Relaxed structures from a DFT study of Al(CH3)3 adsorbed on Al-terminated θ-CuAl2(001) precovered with 2.2 dmap per nm²

They can include metastable forms and reference structures, such as a clean host or a free molecule. Learned potentials proposed many of the starting structures, and made any amorphous part.

A slab (Al81C23Cu30H57N4O4), relaxed in rev-vdW-DF2 with the first 60 atoms held:
199
Lattice="13.5152 0 0 0 13.5152 0 0 0 27.5" pbc="T T F"
Al 2.275 0.068 6
Al 5.474 0.428 6
Al 13.447 2.275 6
Al 3.131 2.635 6
Al 7.681 2.771 6
Al 10.88 3.131 6
Al 5.338 4.978 6
Al 8.537 5.338 6
Al 13.087 5.474 6
Al 2.771 5.834 6
Al 10.744 7.681 6
Al 0.428 8.041 6
Al 4.978 8.177 6
Al 8.177 8.537 6
Al 2.635 10.384 6
Al 5.834 10.744 6
Al 10.384 10.88 6
Al 0.068 11.24 6
Al 8.041 13.087 6
Al 11.24 13.447 6
Cu 0 0 7.218
Cu 9.461 1.352 7.218
Cu 5.406 2.703 7.218
Cu 1.352 4.055 7.218
Cu 10.812 5.406 7.218
Cu 6.758 6.758 7.218
Cu 2.703 8.109 7.218
Cu 12.164 9.461 7.218
Cu 8.109 10.812 7.218
Cu 4.055 12.164 7.218
Al 3.987 0.924 8.435
Al 7.186 1.284 8.435
Al 11.736 1.419 8.435
Al 1.419 1.779 8.435
Al 9.393 3.627 8.435
Al 12.591 3.987 8.435
Al 3.627 4.122 8.435
Al 6.826 4.482 8.435
Al 1.284 6.33 8.435
Al 4.482 6.69 8.435
Al 9.033 6.826 8.435
Al 12.232 7.186 8.435
Al 6.69 9.033 8.435
Al 9.889 9.393 8.435
Al 0.924 9.529 8.435
Al 4.122 9.889 8.435
Al 12.096 11.736 8.435
Al 1.779 12.096 8.435
Al 6.33 12.232 8.435
Al 9.529 12.591 8.435
Cu 0 0 9.653
Cu 9.461 1.352 9.653
Cu 5.406 2.703 9.653
Cu 1.352 4.055 9.653
Cu 10.812 5.406 9.653
Cu 6.758 6.758 9.653
Cu 2.703 8.109 9.653
Cu 12.164 9.461 9.653
Cu 8.109 10.812 9.653
Cu 4.055 12.164 9.653
Al 8.514 5.271 10.722
Al 5.791 10.702 10.744
Al 10.414 10.943 10.698
Al 5.514 0.43 10.785
Al 13.46 2.252 10.811
Al 3.094 2.576 10.751
Al 7.679 2.709 10.824
Al 10.931 3.099 10.771
Al 5.309 4.988 10.772
Al 13.125 5.487 10.79
Al 2.739 5.84 10.816
Al 10.701 7.729 10.79
Al 0.456 8.024 10.777
Al 4.953 8.185 10.796
Al 8.193 8.567 10.837
Al 2.607 10.404 10.754
Al 8.057 13.107 10.831
Al 11.258 13.442 10.791
Al 2.248 0.024 10.852
Al 0.06 11.249 10.853
Cu 1.355 4.092 12.147
Cu 10.875 5.451 12.119
Cu 6.803 6.831 12.123
Cu 12.232 9.473 12.13
Cu 8.107 10.828 12.127
Cu 9.451 1.339 12.163
Cu 5.502 2.654 12.156
Cu 2.683 8.029 12.152
Cu 4.036 12.213 12.151
Cu 0.012 13.432 12.179
Al 12.459 7.16 12.841
Al 3.705 4.1 12.948
Al 1.063 9.704 12.949
Al 6.362 12.373 12.861
Al 3.839 1.034 12.961
Al 9.406 3.71 12.957
Al 12.556 3.814 12.996
Al 6.902 4.547 13.007
Al 4.548 6.612 13.031
Al 9.088 6.887 12.961
Al 6.449 9.159 12.973
Al 10.015 9.6 13.041
Al 9.802 12.498 12.975
Al 11.738 1.339 13.115
Al 1.345 1.809 13.132
Al 3.96 9.952 13.136
Al 1.846 12.186 13.412
Al 7.414 1.747 13.513
Al 1.792 6.117 13.534
Al 12.289 11.624 13.483
O 6.818 0.046 14.234
O 0.084 6.694 14.241
O 9.532 8.228 14.293
H 7.972 9.248 15.191
O 12.647 11.382 15.205
H 7.765 6.779 15.298
H 0.434 0.373 15.537
H 11.166 6.925 15.464
C 8.823 8.611 15.51
H 11.705 5.23 15.572
H 6.215 11.251 15.573
H 3.922 12.647 15.64
H 2.946 0.627 15.739
N 7.613 2.12 15.712
H 6.302 3.759 15.741
H 8.664 3.953 15.747
N 2.141 5.943 15.731
C 13.306 6.689 15.652
H 7.966 11.581 15.698
N 1.845 12.335 15.695
C 6.732 13.352 15.654
H 5.485 2.193 15.81
H 9.695 2.497 15.786
H 2.609 3.882 15.824
H 4.015 4.98 15.763
H 3.711 7.344 15.779
H 2.094 8.066 15.829
H 10.18 10.266 15.832
H 11.5 0.267 15.911
C 11.885 6.251 15.949
H 5.807 8.307 15.946
H 1.136 10.358 15.938
H 2.916 10.537 15.92
H 5.719 0.135 15.984
H 8.77 0.399 16.009
H 0.488 4.697 16.019
H 13.457 7.721 16.03
C 6.971 11.907 16.038
C 8.275 7.321 16.122
C 3.037 13.107 16.101
C 6.357 2.751 16.175
C 8.76 2.939 16.16
C 3.011 4.841 16.187
C 2.702 7.23 16.198
C 0.629 13.036 16.213
C 7.761 0.759 16.273
C 0.784 5.728 16.279
H 6.154 5.896 16.327
C 1.974 10.981 16.276
C 12.888 12.16 16.338
C 9.764 9.41 16.39
H 9.101 6.693 16.489
H 10.608 8.791 16.731
C 11.7 13.053 16.715
C 6.251 8.47 16.946
H 10.802 12.434 16.851
H 11.707 6.271 17.035
H 6.698 9.467 16.979
H 6.908 11.798 17.133
N 7.281 7.446 17.247
H 13.05 11.463 17.19
H 3.143 13.103 17.204
H 0.861 13.443 17.217
H 6.335 2.809 17.28
H 8.787 2.981 17.266
H 3.063 4.829 17.293
C 6.603 6.124 17.31
H 2.746 7.255 17.305
H 9.239 9.794 17.274
H 7.667 0.779 17.376
H 0.787 5.828 17.382
H 1.991 11.039 17.382
H 7.34 5.35 17.563
H 11.892 0.088 17.651
H 5.468 8.414 17.715
H 5.826 6.141 18.082
H 9.668 5.74 18.709
H 10.568 7.273 18.741
H 7.431 10.35 19.035
C 9.732 6.726 19.206
Al 8.034 7.765 19.22
H 9.167 10.169 19.359
C 8.177 9.727 19.558
H 5.574 7.384 20.134
H 10.034 6.521 20.247
H 6.511 5.886 20.321
C 6.583 6.986 20.346
H 7.983 9.878 20.635
H 6.792 7.257 21.395

A slab (Al81C23Cu30H57N4O4), relaxed in rev-vdW-DF2 with the first 60 atoms held:
199
Lattice="13.5152 0 0 0 13.5152 0 0 0 27.5" pbc="T T F"
Al 2.275 0.068 6
Al 5.474 0.428 6
Al 13.447 2.275 6
Al 3.131 2.635 6
Al 7.681 2.771 6
Al 10.88 3.131 6
Al 5.338 4.978 6
Al 8.537 5.338 6
Al 13.087 5.474 6
Al 2.771 5.834 6
Al 10.744 7.681 6
Al 0.428 8.041 6
Al 4.978 8.177 6
Al 8.177 8.537 6
Al 2.635 10.384 6
Al 5.834 10.744 6
Al 10.384 10.88 6
Al 0.068 11.24 6
Al 8.041 13.087 6
Al 11.24 13.447 6
Cu 0 0 7.218
Cu 9.461 1.352 7.218
Cu 5.406 2.703 7.218
Cu 1.352 4.055 7.218
Cu 10.812 5.406 7.218
Cu 6.758 6.758 7.218
Cu 2.703 8.109 7.218
Cu 12.164 9.461 7.218
Cu 8.109 10.812 7.218
Cu 4.055 12.164 7.218
Al 3.987 0.924 8.435
Al 7.186 1.284 8.435
Al 11.736 1.419 8.435
Al 1.419 1.779 8.435
Al 9.393 3.627 8.435
Al 12.591 3.987 8.435
Al 3.627 4.122 8.435
Al 6.826 4.482 8.435
Al 1.284 6.33 8.435
Al 4.482 6.69 8.435
Al 9.033 6.826 8.435
Al 12.232 7.186 8.435
Al 6.69 9.033 8.435
Al 9.889 9.393 8.435
Al 0.924 9.529 8.435
Al 4.122 9.889 8.435
Al 12.096 11.736 8.435
Al 1.779 12.096 8.435
Al 6.33 12.232 8.435
Al 9.529 12.591 8.435
Cu 0 0 9.653
Cu 9.461 1.352 9.653
Cu 5.406 2.703 9.653
Cu 1.352 4.055 9.653
Cu 10.812 5.406 9.653
Cu 6.758 6.758 9.653
Cu 2.703 8.109 9.653
Cu 12.164 9.461 9.653
Cu 8.109 10.812 9.653
Cu 4.055 12.164 9.653
Al 3.104 2.594 10.742
Al 7.702 2.803 10.729
Al 8.526 5.298 10.724
Al 0.397 7.966 10.747
Al 2.559 10.406 10.729
Al 5.795 10.681 10.73
Al 10.425 10.93 10.738
Al 2.25 0.093 10.789
Al 5.49 0.446 10.838
Al 13.457 2.296 10.79
Al 10.934 3.123 10.775
Al 5.351 5.002 10.812
Al 2.821 5.827 10.763
Al 10.713 7.675 10.82
Al 4.958 8.107 10.838
Al 8.18 8.511 10.835
Al 13.508 11.256 10.832
Al 7.994 13.11 10.81
Al 11.276 13.457 10.806
Al 13.085 5.407 10.854
Cu 9.531 1.311 12.14
Cu 5.419 2.703 12.128
Cu 1.395 4.065 12.102
Cu 10.851 5.361 12.107
Cu 2.754 8.054 12.128
Cu 4.078 12.247 12.113
Cu 6.692 6.769 12.219
Cu 12.135 9.465 12.164
Cu 8.132 10.835 12.155
Cu 13.475 13.464 12.186
Al 3.696 4.256 12.851
Al 0.984 9.508 12.929
Al 9.77 12.506 12.87
Al 3.763 1.042 12.983
Al 7.286 1.42 13.032
Al 11.864 1.705 12.961
Al 6.979 4.427 13.023
Al 1.217 6.357 12.987
Al 9.001 6.595 13.03
Al 12.287 7.144 13.044
Al 6.534 9.15 12.98
Al 9.849 9.309 12.951
Al 4.061 9.99 13.014
Al 1.812 12.017 12.984
Al 6.336 12.245 13.021
Al 1.308 1.836 13.144
Al 9.452 3.588 13.095
Al 12.768 4.265 13.45
Al 4.563 7.177 13.588
Al 12.621 11.474 13.555
O 6.801 0.096 14.309
O 4.111 5.413 14.259
O 9.459 7.968 14.253
O 10.96 12.121 14.266
H 5.063 0.9 15.11
H 11.739 0.203 15.349
H 9.283 0.452 15.385
H 3.196 3.127 15.438
H 7.799 7.55 15.394
C 6.019 0.472 15.483
H 2.425 5.497 15.478
H 2.106 7.672 15.53
H 2.919 9.255 15.514
H 7.997 10.006 15.459
C 11.101 12.825 15.523
C 3.507 5.269 15.567
C 8.805 7.984 15.551
H 5.148 12.018 15.614
H 7.003 2.401 15.675
H 0.458 9.385 15.653
H 1.556 11.514 15.689
N 4.219 7.617 15.807
H 12.207 9.269 15.783
N 12.981 11.245 15.777
H 5.294 9.429 15.94
H 1.146 2.064 16.037
H 10.026 3.99 15.99
H 9.918 6.166 15.958
C 2.904 8.267 15.998
H 0.628 13.016 15.962
H 10.608 2.329 16.108
C 3.683 3.862 16.1
C 8.675 9.398 16.079
C 13.089 9.815 16.144
H 9.664 9.881 16.076
C 9.757 13.248 16.067
H 4.754 3.615 16.174
Al 12.68 3.879 16.193
C 0.691 11.948 16.213
H 9.093 12.376 16.179
C 6.746 1.527 16.298
C 5.724 12.716 16.277
C 4.211 6.282 16.446
H 6.218 7.97 16.404
C 11.799 11.847 16.449
C 10.769 3.349 16.494
H 7.405 5.715 16.484
H 12.719 6.505 16.508
C 9.589 7.077 16.503
C 5.241 8.461 16.458
H 6.683 12.226 16.519
H 5.257 5.961 16.566
H 3.087 13.01 16.598
H 7.668 1.13 16.741
H 11.094 11.04 16.696
C 0.369 2.363 16.763
H 10.508 7.6 16.818
H 3.824 1.094 16.872
H 9.879 0.222 17.046
H 13.269 1.467 16.962
C 13.204 5.649 17.005
H 0.778 5.824 16.96
H 6.101 1.863 17.123
H 3.216 3.771 17.093
H 2.693 8.382 17.078
H 8.302 9.365 17.114
H 13.184 9.697 17.239
C 3.716 0.087 17.297
H 0.827 11.837 17.305
H 3.744 6.333 17.448
H 12.094 12.338 17.392
H 8.434 4.661 17.478
C 7.896 5.63 17.466
H 4.982 8.619 17.522
N 5.016 12.98 17.524
H 10.512 3.334 17.572
H 0.891 2.608 17.707
N 8.784 6.77 17.685
H 4.21 11.012 17.799
H 12.918 5.673 18.075
H 7.118 5.608 18.247
H 3.183 0.184 18.253
C 4.869 11.76 18.3
H 5.854 11.295 18.458
H 10.265 5.693 18.811
C 9.589 6.572 18.884
H 10.202 7.465 19.074
H 4.433 11.994 19.282
H 8.923 6.421 19.747

A slab (Al81C23Cu30H57N4O4), relaxed in rev-vdW-DF2 with the first 60 atoms held:
199
Lattice="13.5152 0 0 0 13.5152 0 0 0 27.5" pbc="T T F"
Al 2.275 0.068 6
Al 5.474 0.428 6
Al 13.447 2.275 6
Al 3.131 2.635 6
Al 7.681 2.771 6
Al 10.88 3.131 6
Al 5.338 4.978 6
Al 8.537 5.338 6
Al 13.087 5.474 6
Al 2.771 5.834 6
Al 10.744 7.681 6
Al 0.428 8.041 6
Al 4.978 8.177 6
Al 8.177 8.537 6
Al 2.635 10.384 6
Al 5.834 10.744 6
Al 10.384 10.88 6
Al 0.068 11.24 6
Al 8.041 13.087 6
Al 11.24 13.447 6
Cu 0 0 7.218
Cu 9.461 1.352 7.218
Cu 5.406 2.703 7.218
Cu 1.352 4.055 7.218
Cu 10.812 5.406 7.218
Cu 6.758 6.758 7.218
Cu 2.703 8.109 7.218
Cu 12.164 9.461 7.218
Cu 8.109 10.812 7.218
Cu 4.055 12.164 7.218
Al 3.987 0.924 8.435
Al 7.186 1.284 8.435
Al 11.736 1.419 8.435
Al 1.419 1.779 8.435
Al 9.393 3.627 8.435
Al 12.591 3.987 8.435
Al 3.627 4.122 8.435
Al 6.826 4.482 8.435
Al 1.284 6.33 8.435
Al 4.482 6.69 8.435
Al 9.033 6.826 8.435
Al 12.232 7.186 8.435
Al 6.69 9.033 8.435
Al 9.889 9.393 8.435
Al 0.924 9.529 8.435
Al 4.122 9.889 8.435
Al 12.096 11.736 8.435
Al 1.779 12.096 8.435
Al 6.33 12.232 8.435
Al 9.529 12.591 8.435
Cu 0 0 9.653
Cu 9.461 1.352 9.653
Cu 5.406 2.703 9.653
Cu 1.352 4.055 9.653
Cu 10.812 5.406 9.653
Cu 6.758 6.758 9.653
Cu 2.703 8.109 9.653
Cu 12.164 9.461 9.653
Cu 8.109 10.812 9.653
Cu 4.055 12.164 9.653
Al 8.507 5.259 10.72
Al 5.79 10.68 10.725
Al 10.41 10.934 10.723
Al 2.276 0.067 10.794
Al 5.506 0.429 10.796
Al 13.446 2.269 10.79
Al 3.109 2.586 10.763
Al 7.667 2.698 10.841
Al 10.907 3.104 10.787
Al 5.29 5.001 10.758
Al 13.132 5.512 10.779
Al 2.713 5.862 10.842
Al 10.706 7.706 10.804
Al 4.932 8.173 10.816
Al 8.191 8.546 10.839
Al 2.63 10.366 10.796
Al 0.123 11.201 10.778
Al 8.039 13.104 10.824
Al 11.239 13.448 10.804
Al 0.476 8.067 10.859
Cu 1.358 4.067 12.133
Cu 10.86 5.431 12.118
Cu 6.777 6.823 12.123
Cu 8.116 10.802 12.126
Cu 4.07 12.201 12.096
Cu 0.001 13.489 12.091
Cu 9.427 1.336 12.185
Cu 5.478 2.632 12.166
Cu 2.625 8.062 12.234
Cu 12.265 9.411 12.156
Al 3.72 4.122 12.919
Al 12.453 7.102 12.883
Al 6.352 12.306 12.864
Al 3.822 0.983 13.01
Al 9.371 3.704 12.986
Al 12.564 3.827 12.982
Al 6.872 4.538 13.001
Al 9.045 6.802 13
Al 6.442 9.151 12.976
Al 9.991 9.496 13.006
Al 12.142 11.683 13.049
Al 1.774 11.991 12.981
Al 9.677 12.524 13.038
Al 11.739 1.364 13.112
Al 1.345 1.776 13.124
Al 4.52 6.628 13.054
Al 3.966 9.962 13.161
Al 7.359 1.69 13.538
Al 0.944 9.538 13.519
Al 1.777 6.04 13.573
O 6.79 13.486 14.228
O 0.078 6.625 14.281
O 9.5 8.166 14.282
H 7.831 9.022 15.183
O 0.85 9.463 15.323
H 7.983 6.496 15.534
H 11.222 7.006 15.541
C 8.771 8.517 15.494
H 5.753 11.297 15.53
H 0.4 13.153 15.544
H 2.437 3.504 15.604
H 11.548 5.254 15.564
H 1.549 11.401 15.588
C 6.41 13.364 15.618
H 5.378 0.231 15.732
N 7.45 2.075 15.746
H 6.327 3.861 15.707
H 3.897 4.538 15.705
N 2.073 5.594 15.7
C 13.314 6.52 15.702
H 5.343 2.38 15.807
H 8.691 3.785 15.806
H 0.33 4.44 15.85
H 9.795 10.414 15.77
H 12.169 12.831 15.77
H 9.561 2.226 15.863
H 3.718 6.888 15.896
C 11.856 6.226 15.983
H 2.136 7.696 15.994
H 7.472 11.508 15.975
C 2.869 4.404 16.067
H 0.069 7.497 16.14
C 6.46 11.925 16.098
C 8.671 2.767 16.218
C 6.264 2.861 16.161
C 0.698 5.415 16.217
H 6.035 8.393 16.183
C 1.235 10.517 16.19
H 8.405 0.275 16.256
H 2.627 0.804 16.345
C 2.696 6.8 16.288
C 8.424 7.234 16.252
C 9.605 9.478 16.324
C 13.089 13.192 16.266
C 7.402 0.724 16.358
H 3.273 9.819 16.398
H 12.623 10.667 16.448
H 5.768 6.659 16.515
H 12.947 0.72 16.578
H 9.355 6.794 16.64
H 10.577 9.026 16.58
H 3.36 12.735 16.641
C 6.146 7.613 16.952
C 2.425 10.092 17.047
C 0.009 10.915 17.039
C 2.932 0.102 17.143
H 11.691 6.218 17.073
H 2.875 4.28 17.167
H 6.174 11.874 17.16
H 8.678 2.814 17.323
H 6.235 2.954 17.263
H 0.702 5.394 17.324
H 9.068 9.715 17.254
H 7.153 0.798 17.434
H 2.728 6.717 17.391
N 7.533 7.486 17.378
N 13.396 12.357 17.455
H 3.761 0.593 17.691
H 2.158 9.222 17.668
H 2.75 10.897 17.719
H 5.513 7.882 17.811
H 11.338 11.997 17.884
H 7.356 5.45 18.037
H 13.501 10.31 17.961
H 0.339 2.177 18.102
C 7.657 6.46 18.403
C 12.23 12.427 18.374
Al 1.463 13.315 18.463
H 12.032 13.474 18.634
H 8.696 6.404 18.756
C 0.687 1.576 18.962
H 7.014 6.713 19.258
H 12.449 11.864 19.291
H 1.499 2.165 19.43
H 13.384 1.553 19.701
H 1.621 11.041 19.833
C 1.785 12.114 20.023
H 2.827 12.205 20.378
H 1.145 12.389 20.879

A slab (Al81C23Cu30H57N4O4), relaxed in rev-vdW-DF2 with the first 60 atoms held:
199
Lattice="13.5152 0 0 0 13.5152 0 0 0 27.5" pbc="T T F"
Al 2.275 0.068 6
Al 5.474 0.428 6
Al 13.447 2.275 6
Al 3.131 2.635 6
Al 7.681 2.771 6
Al 10.88 3.131 6
Al 5.338 4.978 6
Al 8.537 5.338 6
Al 13.087 5.474 6
Al 2.771 5.834 6
Al 10.744 7.681 6
Al 0.428 8.041 6
Al 4.978 8.177 6
Al 8.177 8.537 6
Al 2.635 10.384 6
Al 5.834 10.744 6
Al 10.384 10.88 6
Al 0.068 11.24 6
Al 8.041 13.087 6
Al 11.24 13.447 6
Cu 0 0 7.218
Cu 9.461 1.352 7.218
Cu 5.406 2.703 7.218
Cu 1.352 4.055 7.218
Cu 10.812 5.406 7.218
Cu 6.758 6.758 7.218
Cu 2.703 8.109 7.218
Cu 12.164 9.461 7.218
Cu 8.109 10.812 7.218
Cu 4.055 12.164 7.218
Al 3.987 0.924 8.435
Al 7.186 1.284 8.435
Al 11.736 1.419 8.435
Al 1.419 1.779 8.435
Al 9.393 3.627 8.435
Al 12.591 3.987 8.435
Al 3.627 4.122 8.435
Al 6.826 4.482 8.435
Al 1.284 6.33 8.435
Al 4.482 6.69 8.435
Al 9.033 6.826 8.435
Al 12.232 7.186 8.435
Al 6.69 9.033 8.435
Al 9.889 9.393 8.435
Al 0.924 9.529 8.435
Al 4.122 9.889 8.435
Al 12.096 11.736 8.435
Al 1.779 12.096 8.435
Al 6.33 12.232 8.435
Al 9.529 12.591 8.435
Cu 0 0 9.653
Cu 9.461 1.352 9.653
Cu 5.406 2.703 9.653
Cu 1.352 4.055 9.653
Cu 10.812 5.406 9.653
Cu 6.758 6.758 9.653
Cu 2.703 8.109 9.653
Cu 12.164 9.461 9.653
Cu 8.109 10.812 9.653
Cu 4.055 12.164 9.653
Al 3.105 2.599 10.748
Al 7.701 2.803 10.732
Al 8.525 5.296 10.721
Al 0.397 7.968 10.749
Al 2.56 10.405 10.729
Al 5.794 10.676 10.726
Al 10.425 10.928 10.742
Al 2.253 0.097 10.789
Al 5.486 0.447 10.84
Al 13.457 2.297 10.788
Al 10.932 3.125 10.774
Al 5.349 5.003 10.812
Al 2.819 5.828 10.764
Al 10.716 7.677 10.819
Al 4.956 8.105 10.841
Al 8.181 8.511 10.837
Al 13.509 11.256 10.83
Al 7.99 13.11 10.805
Al 11.275 13.459 10.804
Al 13.084 5.41 10.856
Cu 9.524 1.318 12.137
Cu 5.414 2.707 12.13
Cu 1.392 4.066 12.104
Cu 10.852 5.363 12.105
Cu 2.754 8.056 12.13
Cu 4.079 12.248 12.114
Cu 6.691 6.773 12.219
Cu 12.136 9.472 12.171
Cu 8.142 10.826 12.158
Cu 13.478 13.47 12.179
Al 3.693 4.262 12.859
Al 0.981 9.511 12.933
Al 9.763 12.517 12.86
Al 3.766 1.045 12.993
Al 7.273 1.41 13.029
Al 11.864 1.711 12.957
Al 6.979 4.432 13.016
Al 1.214 6.358 12.985
Al 9.007 6.607 13.014
Al 6.532 9.157 12.982
Al 9.856 9.299 12.959
Al 4.059 9.991 13.016
Al 1.812 12.014 12.973
Al 6.34 12.225 13.012
Al 1.306 1.839 13.147
Al 9.45 3.591 13.093
Al 12.286 7.149 13.05
Al 12.764 4.269 13.456
Al 12.616 11.497 13.548
Al 4.565 7.182 13.601
O 6.801 0.072 14.293
O 4.103 5.418 14.269
O 9.466 7.952 14.275
O 10.954 12.157 14.254
H 5.002 0.615 15.189
H 7.602 7.99 15.174
H 11.727 0.243 15.339
H 9.256 0.46 15.367
C 6.041 0.37 15.501
H 3.201 3.128 15.453
H 2.418 5.502 15.491
H 2.098 7.671 15.472
C 8.665 8.03 15.487
H 2.903 9.257 15.518
H 8.797 10.183 15.511
C 11.092 12.863 15.511
H 6.64 2.453 15.57
C 3.5 5.275 15.58
H 8.846 5.907 15.619
H 1.551 11.774 15.649
H 0.621 9.566 15.698
H 5.687 11.761 15.741
N 4.204 7.626 15.816
H 12.384 9.314 15.846
N 13.005 11.343 15.763
H 5.315 9.419 15.926
H 0.51 13.207 15.873
H 9.963 4.061 16.024
C 2.877 8.257 15.978
H 1.096 2.183 16.102
H 10.553 2.397 16.093
C 3.676 3.869 16.117
C 9.749 13.278 16.058
C 6.632 1.565 16.225
H 4.744 3.625 16.208
Al 12.614 3.976 16.207
C 8.929 9.336 16.205
C 13.223 9.941 16.179
C 0.657 12.157 16.161
H 9.105 12.395 16.191
C 8.966 6.767 16.303
C 11.788 11.876 16.424
C 6.025 12.625 16.368
C 10.714 3.409 16.5
C 4.206 6.29 16.454
H 12.487 6.598 16.463
C 5.195 8.486 16.496
H 3.473 13.319 16.469
H 7.662 1.371 16.554
H 7.211 4.836 16.617
H 5.255 5.981 16.567
H 10.033 6.768 16.615
H 6.157 7.962 16.574
H 9.954 9.349 16.609
H 11.1 11.04 16.605
H 7.059 12.412 16.68
C 0.336 2.51 16.833
H 0.605 6.045 16.879
H 9.871 0.271 17.028
C 13.049 5.791 16.966
H 8.222 9.467 17.038
H 3.539 11.597 16.955
H 13.249 1.62 17.093
H 6.021 1.782 17.113
H 3.196 3.778 17.104
H 2.633 8.348 17.054
H 13.331 9.871 17.278
H 0.804 12.096 17.256
C 3.787 12.637 17.273
N 8.049 6.59 17.434
H 12.042 12.334 17.396
H 3.744 6.339 17.459
H 4.846 8.72 17.52
H 10.475 3.369 17.581
C 7.597 5.207 17.579
N 5.205 12.793 17.559
H 0.879 2.807 17.749
H 8.406 4.52 17.903
H 12.792 5.824 18.043
H 3.197 12.877 18.17
H 6.787 5.162 18.325
H 5.503 10.845 18.418
H 8.923 8.113 18.614
C 5.622 11.928 18.65
C 8.607 7.065 18.696
H 6.679 12.114 18.892
H 9.488 6.465 19.015
H 7.843 7 19.484
H 5.021 12.148 19.544
